Relaxed structures from a DFT study of an O vacancy near the interface of amorphous HfO2 on amorphous In2O3

They can include metastable forms and reference structures, such as a clean host or a free molecule. Learned potentials proposed many of the starting structures, and made any amorphous part.

A periodic cell (Hf40In52O157, charge +1, net moment 1 μB), relaxed in r2SCAN:
249
Lattice="11 0 0 0 11 0 0 0 26.2338" pbc="T T T"
O 10.914 9.515 0.035
O 5.835 9.51 0.231
Hf 5.426 5.577 0.266
O 9.498 7.214 0.332
Hf 7.671 8.125 0.257
O 10.969 4.576 0.418
O 3.739 6.564 0.436
O 1.079 0.892 0.522
In 9.823 0.232 0.7
O 7.742 0.846 0.737
O 2.69 3.776 0.943
In 1.665 5.797 0.882
O 2.8 9.798 1.084
In 5.73 0.393 1.395
In 0.759 2.914 1.37
In 4.254 8.357 1.462
O 3.78 1.348 1.588
O 6.354 7.194 1.557
O 8.624 9.36 1.679
O 9.89 2.015 1.879
In 7.935 2.956 2.034
O 5.49 4.691 2.029
In 10.681 8.425 1.988
O 1.545 7.483 2.175
In 2.125 0.216 2.476
O 6.108 2.094 2.596
In 4.183 3.135 2.709
O 1.018 4.934 2.87
O 8.225 4.873 2.862
O 0.151 10.312 3.06
O 1.373 2.051 3.245
O 5.59 10.223 3.203
In 6.443 5.984 3.422
O 4.244 7.551 3.424
In 7.467 9.289 3.383
In 10.091 5.389 3.6
O 10.059 7.513 3.792
In 10.261 1.503 3.922
In 2.335 6.554 3.887
O 8.228 2.138 4.089
O 3.487 4.574 4.174
O 7.178 7.613 4.445
O 2.654 10.623 4.488
In 6.322 1.046 4.569
O 4.346 2.051 4.634
O 10.439 3.507 4.701
In 1.571 3.683 4.651
In 4.215 9.108 4.887
O 7.885 10.567 4.934
In 0.767 9.675 5.068
O 6.399 5.044 5.381
O 2.223 8.143 5.352
In 8.278 3.626 5.598
O 1.282 5.647 5.588
O 10.683 0.538 5.694
O 9.209 5.527 5.658
In 8.945 7.561 5.666
In 4.776 3.761 5.829
In 3.186 0.917 6.142
O 5.072 10.724 6.165
O 6.666 2.427 6.252
O 1.812 2.597 6.415
O 10.336 8.955 6.483
O 4.604 7.938 6.655
In 8.963 10.605 6.685
In 10.757 4.996 7.007
In 2.63 6.789 7.049
In 6.011 6.36 7.146
O 7.553 7.925 7.174
O 4.171 5.227 7.26
O 9.628 3.156 7.41
In 0.32 1.628 7.535
O 4.189 2.366 7.468
O 1.857 10.925 7.604
In 5.977 1.39 7.902
In 5.699 9.352 7.898
O 1.559 5.062 8.146
O 7.377 10.783 8.103
O 10.064 6.509 8.285
O 10.102 0.154 8.409
In 2.955 3.644 8.551
O 7.281 5.159 8.583
O 1.682 7.746 8.623
In 0.351 9.32 8.578
O 4.682 10.969 9.031
In 8.247 7.197 9.08
O 5.942 7.653 9.119
In 8.69 3.514 9.339
O 1.495 2.192 9.361
In 2.638 0.364 9.61
O 6.618 2.39 9.631
In 0.67 6.106 9.705
O 9.542 8.885 9.69
O 10.429 4.402 9.995
In 8.6 10.829 9.997
O 4.039 4.18 10.198
In 6.028 4.496 10.166
O 1.303 10.024 10.469
O 9.329 1.824 10.641
In 5.557 0.833 10.888
O 6.645 10.008 10.887
In 0.348 2.905 11.076
O 7.91 7.321 11.187
O 3.562 7.428 11.247
In 5.66 8.007 11.171
O 7.824 4.275 11.304
O 3.575 1.117 11.369
O 1.661 4.73 11.545
O 0.453 7.165 11.459
O 5.722 5.9 11.737
In 9.68 8.282 11.796
In 1.995 8.612 11.831
In 3.645 5.414 11.949
O 9.021 10.296 12.061
In 8.271 2.593 12.421
O 6.715 1.204 12.528
O 0.951 1.606 12.733
In 7.662 5.874 12.726
O 10.223 3.684 12.881
In 0.214 5.514 12.93
In 3.034 2.241 13.051
O 4.455 3.696 13.118
In 10.523 0.03 13.243
O 5.816 8.656 13.216
In 7.174 10.248 13.19
O 0.185 9.062 13.299
O 9.498 6.797 13.405
O 3.097 9.049 13.554
O 9.265 1.561 14.008
O 7.206 3.498 14.177
O 1.609 3.917 14.229
O 3.968 6.075 14.169
O 3.629 1.009 14.623
Hf 0.117 2.66 14.587
O 6.712 6.027 14.571
O 0.766 6.416 14.748
Hf 4.513 8.081 14.71
O 8.681 9.233 14.682
Hf 5.4 4.319 14.786
In 2.227 10.411 14.814
O 6.876 0.343 15.147
O 0.49 0.535 15.121
Hf 10.417 8.021 15.079
Hf 2.424 5.498 15.509
Hf 7.935 2.2 15.592
O 9.688 3.643 15.646
O 1.176 8.802 15.721
O 3.586 3.842 15.925
O 6.137 8.403 15.886
O 3.841 9.743 16.083
Hf 4.925 0.598 16.178
O 5.904 2.595 16.259
O 9.237 6.533 16.287
O 3.33 7.164 16.346
Hf 7.141 6.822 16.428
Hf 8.064 10.061 16.449
O 9.121 0.815 16.576
O 0.883 2.436 16.602
O 5.707 5.346 16.701
O 10.05 9.394 16.883
Hf 0.082 0.716 17.333
Hf 9.406 4.734 17.277
O 1.75 5.053 17.388
Hf 2.246 8.498 17.364
O 8.057 3.223 17.462
O 6.24 10.685 17.483
Hf 2.572 3.11 17.604
O 3.695 1.154 17.651
O 7.846 8.351 17.751
O 1.537 10.408 17.842
Hf 6.258 3.967 17.972
O 0.641 7.477 18.219
O 7.646 5.603 18.269
O 4.402 3.459 18.504
O 10.615 4.426 18.793
Hf 9.866 8.592 18.753
O 8.486 10.341 18.812
O 1.514 1.641 18.939
O 10.091 1.48 19.017
Hf 6.582 9.605 19.091
O 3.139 9.015 19.184
Hf 2.932 0.122 19.334
Hf 1.221 5.788 19.38
O 5.845 7.769 19.385
O 3.136 6.253 19.64
O 2.15 3.856 19.652
O 4.97 10.602 19.937
O 9.013 7.215 19.96
Hf 0.234 2.856 20.065
O 6.155 4.38 20.103
Hf 7.125 6.322 20.238
O 10.53 9.798 20.232
Hf 8.992 0.493 20.412
Hf 4.12 3.596 20.459
Hf 4.01 7.702 20.507
O 7.256 1.689 20.567
O 3.74 1.654 20.777
O 0.552 7.288 20.815
O 7.224 10.114 21.056
O 0.284 4.805 21.214
O 8.506 5.039 21.201
O 1.966 10.704 21.221
O 9.607 2.396 21.336
Hf 5.703 0.65 21.527
O 5.425 6.623 21.519
Hf 7.576 3.379 21.779
Hf 9.876 6.473 21.813
Hf 0.86 9.06 21.754
O 1.123 2.302 21.884
O 3.358 4.583 22.014
O 7.82 7.41 22.136
O 2.841 8.122 22.101
O 5.501 2.709 22.198
O 9.38 10.998 22.367
O 10.05 8.42 22.683
O 4.296 10.899 22.728
Hf 2.538 1.013 22.774
Hf 1.415 4.214 22.851
Hf 8.066 9.473 22.895
O 6.598 4.784 23.109
Hf 10.274 1.663 23.282
O 1.349 6.069 23.343
Hf 6.303 6.821 23.371
O 6.845 0.246 23.502
O 8.304 2.729 23.509
Hf 4.705 4.15 23.506
O 6.096 8.814 23.591
O 0.893 0.498 23.798
O 2.93 2.928 23.854
O 9.646 6.17 23.904
O 1.146 8.953 23.877
O 10.912 3.486 23.997
O 4.404 6.154 24.047
Hf 2.682 7.385 24.083
Hf 5.064 10.345 24.572
O 3.195 0.515 24.83
Hf 10.457 7.905 24.812
O 8.547 8.961 24.811
O 3.528 9.014 24.944
O 9.42 1.009 25.009
Hf 7.503 1.71 25.113
In 9.499 4.574 25.232
O 6.849 6.554 25.355
O 4.998 3.866 25.473
Hf 1.784 10.214 25.546
O 5.531 1.165 25.554
O 1.256 7.203 25.604
In 3.544 2.287 25.91
O 7.929 3.506 26.12

A periodic cell (Hf40In52O157, charge +2), relaxed in r2SCAN:
249
Lattice="11 0 0 0 11 0 0 0 26.2338" pbc="T T T"
O 10.92 9.514 0.042
Hf 7.678 8.122 0.248
O 5.832 9.508 0.247
Hf 5.434 5.566 0.266
O 9.503 7.218 0.338
O 10.962 4.574 0.431
O 1.085 0.886 0.523
O 3.748 6.545 0.465
In 9.822 0.228 0.68
O 7.744 0.856 0.738
O 2.694 3.77 0.944
In 1.665 5.795 0.873
O 2.803 9.794 1.087
In 5.732 0.392 1.393
In 0.766 2.904 1.358
In 4.258 8.352 1.443
O 3.785 1.346 1.588
O 6.374 7.192 1.572
O 8.627 9.367 1.682
O 9.903 2 1.874
In 7.944 2.929 2.024
O 5.504 4.681 2.033
In 10.679 8.426 1.983
O 1.534 7.477 2.174
In 2.129 0.212 2.47
O 6.111 2.087 2.605
In 4.186 3.132 2.703
O 8.236 4.831 2.9
O 1.033 4.934 2.873
O 0.164 10.303 3.079
O 1.385 2.048 3.243
O 5.605 10.231 3.217
In 6.469 5.968 3.414
O 4.233 7.57 3.416
In 7.466 9.266 3.373
In 10.108 5.382 3.596
O 10.042 7.502 3.78
In 10.281 1.486 3.91
In 2.338 6.555 3.877
O 8.243 2.098 4.083
O 3.493 4.572 4.171
O 7.174 7.601 4.452
O 2.663 10.623 4.489
In 6.331 1.03 4.562
O 4.349 2.05 4.632
In 1.575 3.682 4.647
O 10.444 3.494 4.685
In 4.222 9.111 4.882
O 7.885 10.531 4.938
In 0.784 9.677 5.078
O 6.411 5.038 5.378
O 2.229 8.138 5.352
In 8.294 3.614 5.563
O 1.281 5.646 5.582
O 10.688 0.532 5.691
O 9.223 5.516 5.66
In 8.951 7.548 5.659
In 4.787 3.76 5.817
In 3.193 0.922 6.134
O 6.678 2.42 6.235
O 5.079 10.727 6.159
O 1.813 2.596 6.411
O 10.342 8.945 6.471
O 4.617 7.943 6.645
In 8.971 10.595 6.675
In 10.76 4.988 7.02
In 2.636 6.781 7.04
In 6.02 6.361 7.137
O 4.181 5.231 7.241
O 7.568 7.915 7.171
O 9.628 3.141 7.39
In 0.324 1.618 7.528
O 4.197 2.371 7.455
O 1.864 10.918 7.581
In 5.98 1.385 7.882
In 5.708 9.35 7.896
O 1.574 5.06 8.132
O 7.382 10.781 8.082
O 10.082 6.513 8.288
O 10.108 0.14 8.396
In 2.957 3.634 8.543
O 7.283 5.154 8.569
O 1.691 7.738 8.61
In 0.346 9.296 8.578
O 4.686 10.969 9.008
In 8.257 7.184 9.077
O 5.944 7.646 9.105
O 1.501 2.179 9.345
In 8.685 3.498 9.322
In 2.641 0.351 9.594
O 6.622 2.387 9.606
In 0.694 6.087 9.711
O 9.539 8.881 9.681
O 10.447 4.369 9.931
In 8.601 10.821 9.99
O 4.043 4.181 10.182
In 6.031 4.493 10.158
O 1.314 10.008 10.446
O 9.324 1.815 10.619
O 6.652 10.005 10.848
In 5.561 0.823 10.872
In 0.346 2.899 11.063
O 7.912 7.312 11.176
O 3.561 7.426 11.233
In 5.664 8 11.16
O 3.58 1.117 11.342
O 7.833 4.272 11.28
O 0.447 7.165 11.446
O 1.654 4.743 11.509
O 5.725 5.895 11.724
In 9.677 8.279 11.795
In 1.993 8.607 11.832
In 3.646 5.412 11.943
O 9.022 10.294 12.049
In 8.272 2.592 12.407
O 6.721 1.198 12.505
O 0.954 1.604 12.716
In 7.664 5.865 12.721
O 10.225 3.684 12.851
In 0.218 5.513 12.929
In 3.037 2.231 13.035
O 4.449 3.695 13.101
O 5.819 8.663 13.192
In 7.18 10.249 13.189
In 10.514 0.021 13.254
O 0.193 9.059 13.283
O 9.497 6.793 13.396
O 3.104 9.054 13.542
O 9.268 1.567 13.993
O 7.206 3.499 14.155
O 1.602 3.931 14.205
O 3.968 6.078 14.153
O 3.635 1.008 14.608
Hf 0.119 2.663 14.574
O 6.708 6.028 14.559
O 0.768 6.424 14.739
Hf 4.518 8.086 14.7
O 8.697 9.254 14.661
Hf 5.398 4.319 14.775
In 2.233 10.414 14.808
O 6.88 0.348 15.133
O 0.496 0.542 15.11
Hf 10.419 8.024 15.077
Hf 2.427 5.504 15.501
Hf 7.938 2.205 15.581
O 9.689 3.65 15.627
O 1.178 8.809 15.71
O 3.583 3.844 15.908
O 6.155 8.414 15.859
O 3.85 9.746 16.07
Hf 4.929 0.602 16.17
O 5.907 2.601 16.243
O 9.234 6.536 16.274
O 3.334 7.173 16.331
Hf 7.141 6.824 16.42
Hf 8.065 10.063 16.439
O 9.125 0.818 16.563
O 0.884 2.444 16.587
O 5.707 5.346 16.689
O 10.045 9.385 16.871
Hf 0.084 0.727 17.327
Hf 9.408 4.737 17.266
O 8.059 3.228 17.447
O 1.754 5.059 17.379
Hf 2.245 8.502 17.357
O 6.244 10.69 17.473
O 3.695 1.159 17.639
Hf 2.573 3.115 17.596
O 7.841 8.353 17.744
O 1.537 10.413 17.83
Hf 6.26 3.971 17.964
O 0.642 7.481 18.208
O 7.646 5.606 18.261
O 4.403 3.464 18.495
Hf 9.864 8.593 18.747
O 10.617 4.429 18.783
O 8.488 10.344 18.804
O 1.513 1.648 18.926
O 10.09 1.484 19.011
Hf 6.583 9.61 19.085
O 3.139 9.021 19.174
Hf 2.932 0.127 19.325
Hf 1.221 5.793 19.372
O 5.844 7.774 19.381
O 2.149 3.86 19.646
O 3.137 6.256 19.634
O 4.97 10.61 19.926
O 9.013 7.218 19.956
Hf 0.233 2.861 20.058
O 6.154 4.385 20.097
Hf 7.126 6.326 20.231
O 10.53 9.802 20.225
Hf 8.991 0.497 20.406
Hf 4.118 3.605 20.45
Hf 4.01 7.706 20.496
O 7.256 1.693 20.564
O 3.741 1.66 20.771
O 0.551 7.293 20.806
O 7.223 10.117 21.053
O 0.282 4.808 21.207
O 8.503 5.044 21.199
O 1.966 10.709 21.215
O 9.607 2.399 21.332
Hf 5.7 0.656 21.517
O 5.423 6.63 21.518
Hf 0.855 9.066 21.743
Hf 7.575 3.384 21.775
Hf 9.877 6.475 21.808
O 1.122 2.306 21.881
O 3.357 4.587 22.012
O 7.821 7.415 22.135
O 2.839 8.129 22.092
O 5.502 2.713 22.197
O 9.383 0.001 22.363
O 10.052 8.42 22.681
O 4.299 10.901 22.726
Hf 2.538 1.015 22.767
Hf 1.415 4.22 22.843
Hf 8.068 9.475 22.892
O 6.597 4.787 23.111
Hf 10.278 1.667 23.273
O 1.334 6.077 23.334
Hf 6.302 6.822 23.365
O 6.848 0.25 23.505
O 8.309 2.74 23.51
Hf 4.703 4.151 23.503
O 6.103 8.816 23.6
O 0.895 0.501 23.797
O 2.931 2.93 23.854
O 9.641 6.171 23.908
O 1.146 8.957 23.874
O 10.921 3.486 24
O 4.4 6.155 24.052
Hf 2.681 7.388 24.06
Hf 5.065 10.346 24.565
O 3.197 0.511 24.829
Hf 10.463 7.901 24.805
O 8.557 8.967 24.813
O 3.532 9.006 24.948
O 9.418 1.012 25.002
Hf 7.503 1.712 25.102
In 9.503 4.566 25.224
O 6.844 6.56 25.359
O 5.001 3.862 25.474
Hf 1.789 10.208 25.539
O 5.532 1.161 25.558
O 1.266 7.202 25.599
In 3.547 2.284 25.903
O 7.932 3.508 26.125

A periodic cell (Hf40In52O157, charge +2), relaxed in r2SCAN:
249
Lattice="11 0 0 0 11 0 0 0 26.2338" pbc="T T T"
O 10.92 9.529 0.044
Hf 5.453 5.604 0.205
O 9.511 7.237 0.336
Hf 7.68 8.146 0.263
O 5.857 9.531 0.259
O 3.734 6.576 0.387
O 1.08 0.881 0.529
O 10.91 4.575 0.5
In 9.812 0.23 0.703
O 7.735 0.882 0.765
In 1.683 5.735 0.767
O 2.673 3.738 0.94
O 2.791 9.79 1.115
In 5.723 0.411 1.406
In 0.756 2.894 1.378
In 4.248 8.346 1.431
O 6.335 7.215 1.534
O 3.778 1.35 1.584
O 8.643 9.372 1.693
O 9.897 1.993 1.897
In 7.939 2.936 2.029
O 5.467 4.717 1.983
In 10.701 8.398 1.978
O 1.548 7.419 2.095
In 2.13 0.217 2.487
O 6.098 2.117 2.614
In 4.181 3.151 2.686
O 8.216 4.844 2.89
O 1.038 4.91 2.88
O 0.172 10.276 3.072
O 5.603 10.251 3.23
O 1.369 2.034 3.263
In 6.431 5.977 3.393
O 4.237 7.561 3.406
In 7.467 9.298 3.379
In 10.104 5.364 3.574
In 2.323 6.537 3.836
O 10.089 7.485 3.786
In 10.266 1.491 3.935
O 8.229 2.11 4.091
O 3.497 4.573 4.165
O 7.196 7.599 4.407
O 2.656 10.617 4.503
In 6.316 1.043 4.571
O 4.334 2.05 4.635
In 1.576 3.677 4.65
O 10.437 3.494 4.702
In 4.21 9.102 4.879
O 7.882 10.548 4.949
In 0.772 9.657 5.07
O 2.223 8.12 5.319
O 6.395 5.05 5.366
In 8.277 3.625 5.572
O 1.29 5.638 5.585
In 8.949 7.542 5.642
O 10.685 0.519 5.7
O 9.218 5.514 5.652
In 4.778 3.76 5.818
In 3.187 0.919 6.143
O 6.665 2.432 6.246
O 5.072 10.723 6.167
O 1.805 2.591 6.416
O 10.336 8.935 6.472
O 4.608 7.94 6.643
In 8.968 10.583 6.689
In 10.759 4.984 7.005
In 2.625 6.771 7.023
In 6.012 6.358 7.141
O 4.175 5.228 7.246
O 7.563 7.908 7.157
O 9.627 3.144 7.406
In 0.32 1.617 7.539
O 4.191 2.368 7.464
O 1.862 10.918 7.601
In 5.978 1.388 7.894
In 5.699 9.352 7.894
O 1.563 5.049 8.139
O 7.378 10.779 8.092
O 10.07 6.492 8.291
O 10.106 0.138 8.407
In 2.955 3.634 8.555
O 7.277 5.153 8.576
O 1.682 7.731 8.595
In 0.356 9.303 8.586
O 4.687 10.969 9.021
In 8.253 7.189 9.073
O 5.949 7.655 9.108
In 8.694 3.505 9.339
O 1.497 2.179 9.36
In 2.643 0.355 9.61
O 6.623 2.384 9.619
In 0.683 6.089 9.708
O 9.543 8.878 9.686
O 10.442 4.378 9.981
In 8.602 10.819 10.005
O 4.043 4.181 10.192
In 6.032 4.488 10.167
O 1.323 10 10.458
O 9.326 1.813 10.634
In 5.563 0.823 10.886
O 6.656 10.005 10.866
In 0.35 2.893 11.085
O 7.916 7.309 11.178
O 3.566 7.423 11.247
In 5.668 7.999 11.169
O 7.831 4.265 11.295
O 3.583 1.118 11.357
O 1.663 4.73 11.536
O 0.454 7.163 11.45
O 5.727 5.892 11.733
In 9.682 8.274 11.802
In 1.999 8.602 11.852
In 3.649 5.407 11.958
O 9.03 10.287 12.067
In 8.278 2.589 12.427
O 6.728 1.194 12.517
O 0.952 1.595 12.738
In 7.668 5.864 12.724
O 10.228 3.677 12.881
In 0.218 5.507 12.931
In 3.034 2.223 13.057
O 4.45 3.687 13.121
O 5.82 8.658 13.207
In 7.181 10.245 13.204
In 10.518 0.014 13.279
O 0.202 9.054 13.307
O 9.502 6.791 13.404
O 3.103 9.04 13.568
O 9.273 1.564 14.018
O 7.21 3.495 14.174
O 1.611 3.91 14.235
O 3.972 6.067 14.174
O 3.635 0.991 14.62
Hf 0.122 2.656 14.605
O 6.719 6.024 14.565
O 0.779 6.418 14.733
Hf 4.522 8.073 14.72
O 8.706 9.241 14.687
Hf 5.401 4.32 14.788
In 2.233 10.391 14.845
O 6.889 0.348 15.145
O 0.502 0.53 15.138
Hf 10.435 8.014 15.092
Hf 2.422 5.496 15.524
Hf 7.945 2.21 15.604
O 9.701 3.652 15.665
O 1.19 8.778 15.755
O 3.586 3.849 15.947
O 6.159 8.402 15.873
O 3.858 9.733 16.098
Hf 4.928 0.598 16.182
O 5.91 2.599 16.261
O 9.264 6.529 16.303
Hf 7.163 6.819 16.421
O 3.339 7.155 16.356
Hf 8.07 10.069 16.454
O 9.129 0.824 16.587
O 0.879 2.428 16.626
O 5.714 5.352 16.696
O 10.063 9.415 16.895
Hf 9.432 4.733 17.314
Hf 0.086 0.704 17.356
O 1.704 5.048 17.393
Hf 2.268 8.48 17.407
O 8.065 3.234 17.473
O 6.249 10.688 17.476
O 3.681 1.154 17.639
Hf 2.57 3.105 17.625
O 7.849 8.358 17.753
O 1.553 10.39 17.858
Hf 6.251 3.968 17.967
O 7.652 5.606 18.256
O 0.654 7.484 18.263
O 4.405 3.436 18.527
Hf 9.87 8.609 18.756
O 8.483 10.356 18.825
O 10.591 4.451 18.9
O 10.1 1.496 19.035
O 1.516 1.624 18.969
Hf 6.578 9.623 19.1
O 3.168 9.002 19.236
Hf 2.946 0.113 19.34
Hf 1.238 5.784 19.41
O 5.843 7.787 19.416
O 3.156 6.261 19.598
O 2.133 3.854 19.651
O 9.035 7.187 19.917
O 4.988 10.668 19.905
Hf 0.252 2.85 20.101
O 6.161 4.402 20.086
Hf 7.127 6.327 20.204
O 10.522 9.795 20.255
Hf 8.977 0.526 20.422
Hf 4.145 3.573 20.489
O 7.251 1.718 20.604
Hf 4.015 7.654 20.559
O 3.709 1.627 20.81
O 0.565 7.292 20.861
O 7.206 10.142 21.066
O 1.987 10.653 21.222
O 8.473 5.067 21.253
O 9.627 2.408 21.359
O 0.357 4.891 21.381
Hf 5.672 0.692 21.528
O 5.474 6.611 21.549
Hf 7.523 3.411 21.825
Hf 9.852 6.513 21.78
Hf 0.862 9.061 21.776
O 1.133 2.288 21.936
O 3.304 4.634 21.925
O 7.873 7.473 22.103
O 5.446 2.778 22.169
O 2.81 7.931 22.18
O 9.368 0.021 22.37
O 10.058 8.463 22.707
O 4.313 10.831 22.727
Hf 2.556 0.955 22.78
Hf 8.055 9.514 22.894
Hf 1.439 4.13 22.969
O 6.544 4.759 23.164
Hf 10.272 1.651 23.298
Hf 6.439 6.804 23.389
O 6.833 0.271 23.517
O 8.307 2.739 23.522
Hf 4.545 4.316 23.529
O 6.142 8.805 23.632
O 0.889 0.458 23.809
O 3.016 2.79 23.752
O 9.884 6.15 23.865
O 1.196 8.916 23.888
O 10.91 3.445 24.079
O 4.623 6.317 24.139
O 2.34 5.308 24.24
Hf 2.756 7.338 24.2
Hf 5.093 10.332 24.581
O 3.213 0.468 24.843
Hf 10.446 7.981 24.817
O 8.542 8.991 24.823
O 9.394 0.99 25.017
O 3.574 8.967 25.027
Hf 7.494 1.731 25.116
In 9.502 4.606 25.258
O 7.009 6.51 25.374
O 4.944 3.898 25.467
O 1.182 7.17 25.539
O 5.53 1.171 25.568
Hf 1.796 10.207 25.563
In 3.561 2.281 25.879
O 7.927 3.526 26.128

A periodic cell (Hf40In52O157, charge +2), relaxed in HSE06:
249
Lattice="11 0 0 0 11 0 0 0 26.2338" pbc="T T T"
O 10.916 9.508 0.063
Hf 5.426 5.571 0.292
Hf 7.673 8.111 0.277
O 5.806 9.496 0.284
O 10.983 4.539 0.436
O 9.498 7.218 0.36
O 1.077 0.883 0.544
O 3.739 6.541 0.492
In 9.829 0.224 0.688
O 7.757 0.828 0.746
In 1.66 5.775 0.882
O 2.696 3.753 0.955
O 2.785 9.803 1.103
In 5.742 0.392 1.41
In 0.776 2.885 1.374
In 4.223 8.355 1.439
O 3.796 1.351 1.612
O 6.373 7.16 1.582
O 8.616 9.342 1.721
O 9.912 1.972 1.905
In 7.97 2.913 2.032
In 10.672 8.418 2.007
O 5.518 4.679 2.057
O 1.509 7.447 2.172
In 2.128 0.211 2.487
O 6.141 2.087 2.607
In 4.213 3.132 2.716
O 8.286 4.819 2.863
O 1.038 4.924 2.888
O 0.185 10.274 3.098
O 5.631 10.278 3.246
O 1.378 2.042 3.255
In 6.554 5.936 3.407
O 4.177 7.651 3.415
In 7.455 9.289 3.406
In 10.127 5.365 3.612
O 10.073 7.469 3.798
In 10.29 1.514 3.943
In 2.328 6.574 3.882
O 8.26 2.133 4.114
O 3.497 4.57 4.171
O 7.219 7.587 4.423
O 2.652 10.644 4.517
In 6.345 1.053 4.574
O 4.379 2.073 4.647
In 1.597 3.685 4.648
O 10.473 3.502 4.722
In 4.191 9.134 4.906
O 7.882 10.553 4.959
In 0.779 9.684 5.087
O 6.422 5.044 5.383
O 2.215 8.146 5.367
In 8.305 3.61 5.613
O 1.309 5.645 5.593
O 10.683 0.534 5.703
O 9.231 5.504 5.663
In 8.967 7.535 5.656
In 4.793 3.787 5.819
In 3.204 0.945 6.145
O 5.059 10.738 6.174
O 6.688 2.424 6.254
O 1.811 2.586 6.403
O 10.331 8.953 6.464
O 4.621 7.97 6.655
In 8.975 10.594 6.686
In 10.779 4.989 7.009
In 2.635 6.79 7.043
In 6.018 6.383 7.144
O 4.186 5.265 7.226
O 7.582 7.883 7.16
O 9.647 3.161 7.423
In 0.338 1.617 7.539
O 4.204 2.408 7.456
O 1.877 10.947 7.608
In 5.982 1.408 7.896
In 5.697 9.38 7.903
O 1.573 5.056 8.145
O 7.382 10.792 8.079
O 10.067 6.474 8.295
O 10.115 0.144 8.398
In 2.963 3.649 8.558
O 7.278 5.164 8.594
O 1.658 7.732 8.587
In 0.367 9.324 8.595
O 4.693 10.998 9.012
In 8.264 7.196 9.069
O 5.96 7.69 9.102
O 1.511 2.196 9.359
In 8.705 3.523 9.352
In 2.657 0.378 9.61
O 6.616 2.394 9.619
In 0.674 6.094 9.703
O 9.558 8.888 9.678
O 10.449 4.383 9.989
In 8.607 10.821 9.996
O 4.057 4.22 10.168
In 6.044 4.491 10.17
O 1.366 10.002 10.439
O 9.32 1.823 10.621
O 6.665 10.017 10.838
In 5.581 0.826 10.879
In 0.362 2.912 11.084
O 7.932 7.318 11.162
In 5.674 8.006 11.158
O 3.609 1.139 11.342
O 7.83 4.265 11.306
O 3.579 7.432 11.251
O 0.461 7.172 11.438
O 1.669 4.751 11.533
O 5.739 5.906 11.714
In 9.692 8.281 11.789
In 2.005 8.601 11.832
In 3.658 5.419 11.94
O 9.036 10.288 12.052
In 8.282 2.586 12.421
O 6.749 1.179 12.5
O 0.968 1.606 12.716
In 7.673 5.883 12.705
O 10.24 3.686 12.867
In 0.227 5.514 12.927
In 3.054 2.217 13.046
O 4.436 3.702 13.101
O 5.814 8.683 13.18
In 7.192 10.243 13.193
In 10.52 0.021 13.262
O 0.187 9.065 13.282
O 9.509 6.792 13.376
O 3.091 9.068 13.538
O 9.282 1.561 13.996
O 7.194 3.453 14.164
O 1.604 3.93 14.225
O 3.977 6.08 14.159
O 6.741 5.989 14.548
O 3.636 1.002 14.616
Hf 0.126 2.662 14.578
O 0.774 6.424 14.729
Hf 4.505 8.091 14.695
O 8.694 9.24 14.667
Hf 5.408 4.311 14.772
In 2.237 10.41 14.822
O 6.888 0.335 15.142
O 0.51 0.54 15.107
Hf 10.423 8.018 15.07
Hf 2.431 5.499 15.501
Hf 7.944 2.191 15.591
O 9.687 3.626 15.644
O 1.172 8.813 15.717
O 6.147 8.38 15.84
O 3.595 3.849 15.917
O 3.852 9.743 16.065
Hf 4.934 0.596 16.179
O 5.912 2.584 16.26
O 9.235 6.515 16.275
O 3.319 7.183 16.32
Hf 7.147 6.808 16.409
Hf 8.069 10.05 16.444
O 9.135 0.799 16.57
O 0.891 2.437 16.592
O 5.722 5.33 16.674
O 10.034 9.351 16.878
Hf 0.092 0.729 17.334
Hf 9.405 4.721 17.274
O 1.762 5.054 17.383
Hf 2.234 8.498 17.366
O 8.055 3.218 17.455
O 6.246 10.668 17.472
O 3.697 1.146 17.646
Hf 2.578 3.115 17.6
O 7.826 8.341 17.745
O 1.532 10.406 17.846
Hf 6.256 3.961 17.962
O 0.64 7.475 18.226
O 7.639 5.594 18.26
O 4.404 3.452 18.508
O 10.621 4.418 18.786
Hf 9.852 8.58 18.757
O 8.485 10.324 18.817
O 1.522 1.648 18.927
O 10.104 1.462 19.025
Hf 6.58 9.601 19.091
O 3.149 9.019 19.172
Hf 2.934 0.122 19.334
Hf 1.218 5.784 19.381
O 5.843 7.771 19.405
O 3.125 6.266 19.643
O 2.153 3.856 19.652
O 4.976 10.603 19.94
O 8.997 7.208 19.968
Hf 0.237 2.851 20.065
O 6.153 4.373 20.099
Hf 7.119 6.315 20.242
O 10.52 9.784 20.239
Hf 8.995 0.479 20.419
Hf 4.123 3.587 20.461
Hf 4.005 7.705 20.508
O 7.259 1.679 20.588
O 3.742 1.644 20.786
O 0.531 7.281 20.823
O 7.225 10.11 21.065
O 0.282 4.793 21.213
O 8.492 5.037 21.213
O 1.963 10.696 21.227
O 9.614 2.377 21.338
Hf 5.705 0.643 21.531
O 5.419 6.626 21.529
Hf 7.567 3.374 21.788
Hf 9.864 6.468 21.825
Hf 0.843 9.055 21.758
O 1.126 2.294 21.889
O 3.361 4.565 22.019
O 2.824 8.126 22.098
O 5.499 2.708 22.201
O 7.816 7.402 22.157
O 9.382 10.983 22.373
O 10.046 8.403 22.704
O 4.303 10.902 22.748
Hf 2.542 1.007 22.775
Hf 1.417 4.204 22.845
Hf 8.061 9.463 22.912
O 6.586 4.777 23.121
Hf 10.277 1.65 23.278
O 1.355 6.056 23.336
Hf 6.292 6.812 23.381
O 6.845 0.229 23.526
O 8.303 2.708 23.51
Hf 4.698 4.142 23.519
O 6.095 8.806 23.615
O 0.902 0.49 23.804
O 2.934 2.921 23.866
O 9.654 6.15 23.93
O 1.135 8.941 23.895
O 10.918 3.469 23.996
O 4.391 6.146 24.064
Hf 2.666 7.385 24.068
Hf 5.06 10.336 24.585
Hf 10.455 7.888 24.831
O 8.545 8.943 24.83
O 3.199 0.515 24.851
O 9.427 0.998 25.012
O 3.515 9.007 24.963
Hf 7.515 1.692 25.116
In 9.533 4.542 25.235
O 6.824 6.56 25.375
O 5.004 3.86 25.49
Hf 1.78 10.216 25.55
O 5.543 1.146 25.58
O 1.256 7.166 25.601
In 3.564 2.28 25.922
O 7.976 3.476 26.133
